Relaxed point defects in Co4Ni3 (P63/m)

Each is one defect in a periodic cell, named by the atoms that it adds and removes. Nearby atoms may have rearranged, and its site needn't be the most stable one. Unless it was free, the lattice is the bulk crystal's, which may come from another functional.

One Co vacancy (Co47Ni36, net moment 100.3 μB), relaxed in PBEsol:
83
Lattice="3.2522 -5.633 7.9346 -6.5045 0 7.9346 -3.2522 -5.633 -7.9346" pbc="T T T"
Ni -2.323 -6.705 -2.981
Ni -4.657 -5.898 -2.969
Ni -2.781 -4.298 -2.98
Ni -0.922 -10.191 -0.989
Co -1.391 -7.788 -0.995
Ni -3.723 -6.97 -0.988
Co -6.058 -6.147 -0.976
Ni -8.342 -5.366 -0.966
Ni -1.856 -5.369 -0.993
Ni -4.181 -4.555 -0.983
Co -2.314 -2.946 -0.995
Ni -0.464 -1.339 -0.992
Co -1.847 -9.117 0.993
Co -4.19 -8.319 0.993
Co -6.502 -7.484 0.992
Co -0.001 -7.507 0.992
Ni -2.331 -6.708 0.993
Ni -4.675 -5.888 0.993
Co -0.453 -5.096 0.991
Ni -2.783 -4.291 0.993
Co -5.146 -3.504 0.992
Co -0.928 -2.678 0.991
Co -3.267 -1.892 0.992
Ni -8.342 -5.366 2.95
Ni -0.922 -10.192 2.977
Co -3.251 -9.389 2.976
Co -5.567 -8.577 2.978
Co 0.941 -8.585 2.965
Co -7.894 -7.78 2.969
Co -1.392 -7.791 2.978
Ni -3.725 -6.972 2.973
Co 0.455 -6.167 2.977
Co -6.058 -6.148 2.961
Ni -1.854 -5.368 2.975
Ni -4.182 -4.555 2.966
Co -6.507 -3.773 2.968
Co 0.003 -3.754 2.975
Co -2.315 -2.943 2.977
Co -4.646 -2.156 2.977
Ni -0.464 -1.336 2.974
Co -2.799 -0.536 2.976
Co -7.439 -2.692 4.949
Co -3.711 -10.736 4.962
Ni -6.031 -9.928 4.966
Co -1.864 -9.113 4.965
Co -4.186 -8.326 4.968
Co -6.501 -7.512 4.953
Co 0 -7.514 4.958
Ni -2.325 -6.709 4.962
Ni -4.656 -5.898 4.952
Ni 1.855 -5.898 4.96
Co -6.964 -5.103 4.955
Co -0.455 -5.099 4.961
Ni -2.785 -4.291 4.957
Co -5.118 -3.476 4.954
Co 1.394 -3.476 4.959
Co -0.936 -2.688 4.962
Co -3.252 -1.878 4.967
Ni -5.575 -1.072 4.962
Co -3.254 -9.406 6.95
Co -1.394 -7.79 6.943
Ni -3.722 -6.975 6.943
Co -6.05 -6.166 6.938
Co 0.454 -6.17 6.943
Ni -1.858 -5.365 6.944
Ni -4.181 -4.557 6.938
Co -6.503 -3.755 6.94
Co 0.002 -3.754 6.943
Co -2.315 -2.942 6.944
Co -4.642 -2.148 6.947
Co -5.564 -8.583 6.95
Ni -6.019 -9.932 8.927
Co -4.175 -8.345 8.926
Ni -2.326 -6.709 8.925
Ni -4.649 -5.91 8.925
Ni 1.852 -5.899 8.927
Co -0.457 -5.099 8.928
Ni -2.788 -4.278 8.926
Co -5.109 -3.474 8.925
Ni -5.565 -1.062 8.926
Ni -3.721 -6.976 10.907
Ni -1.859 -5.366 10.909
Ni -4.179 -4.556 10.911

One Ni vacancy (Co48Ni35, net moment 101.2 μB), relaxed in PBEsol:
83
Lattice="3.2522 -5.633 7.9346 -6.5045 0 7.9346 -3.2522 -5.633 -7.9346" pbc="T T T"
Ni -2.329 -6.706 -2.962
Ni -4.648 -5.895 -2.971
Ni -2.785 -4.292 -2.972
Ni -0.926 -10.185 -0.991
Co -1.412 -7.764 -0.963
Ni -3.698 -6.975 -0.967
Co -6.041 -6.168 -0.988
Ni -8.358 -5.37 -0.991
Ni -1.858 -5.391 -0.966
Ni -4.174 -4.563 -0.986
Co -2.316 -2.949 -0.991
Ni -0.47 -1.341 -0.991
Co -1.859 -9.09 0.99
Co -4.167 -8.313 0.992
Co -6.502 -7.512 0.994
Co -0.016 -7.503 0.991
Ni -4.625 -5.906 0.992
Co -6.951 -5.103 0.992
Co -0.469 -5.123 0.993
Ni -2.78 -4.316 0.991
Co -5.113 -3.48 0.991
Co -0.938 -2.691 0.993
Co -3.252 -1.887 0.991
Co -1.413 -7.763 2.945
Ni -3.698 -6.975 2.95
Ni -0.927 -10.185 2.97
Co -3.248 -9.385 2.969
Co -5.565 -8.572 2.974
Co 0.933 -8.579 2.975
Co -7.897 -7.789 2.98
Co -6.043 -6.167 2.977
Co 0.45 -6.168 2.969
Ni -8.358 -5.369 2.978
Ni -1.858 -5.39 2.95
Ni -4.172 -4.565 2.966
Co -6.506 -3.755 2.977
Co -0.003 -3.756 2.978
Co -2.313 -2.95 2.972
Co -4.644 -2.159 2.975
Ni -0.47 -1.341 2.978
Co -2.796 -0.535 2.977
Co -1.859 -9.106 4.947
Co -0.006 -7.511 4.949
Ni -2.329 -6.705 4.945
Co -3.707 -10.732 4.958
Ni -6.034 -9.923 4.96
Co -4.189 -8.315 4.95
Co -6.51 -7.51 4.968
Ni -4.649 -5.896 4.956
Ni 1.854 -5.895 4.959
Co -6.966 -5.099 4.967
Co -0.461 -5.098 4.953
Ni -2.785 -4.291 4.955
Co -5.113 -3.479 4.96
Co 1.391 -3.471 4.97
Co -7.444 -2.688 4.96
Co -0.938 -2.683 4.967
Co -3.253 -1.877 4.961
Ni -5.578 -1.077 4.96
Co -3.253 -9.386 6.936
Co -5.569 -8.577 6.942
Co -1.394 -7.79 6.937
Ni -3.722 -6.974 6.938
Co -6.053 -6.167 6.947
Co 0.453 -6.169 6.935
Ni -1.855 -5.368 6.938
Ni -4.179 -4.556 6.946
Co -6.508 -3.757 6.946
Co 0.004 -3.753 6.946
Co -2.312 -2.942 6.945
Co -4.644 -2.158 6.944
Ni -6.032 -9.927 8.926
Co -4.199 -8.321 8.926
Ni -2.324 -6.711 8.925
Ni -4.645 -5.896 8.927
Ni 1.853 -5.89 8.925
Co -0.453 -5.103 8.926
Ni -2.774 -4.285 8.928
Co -5.123 -3.483 8.929
Ni -5.577 -1.08 8.929
Ni -3.722 -6.975 10.91
Ni -1.855 -5.368 10.91
Ni -4.18 -4.554 10.913
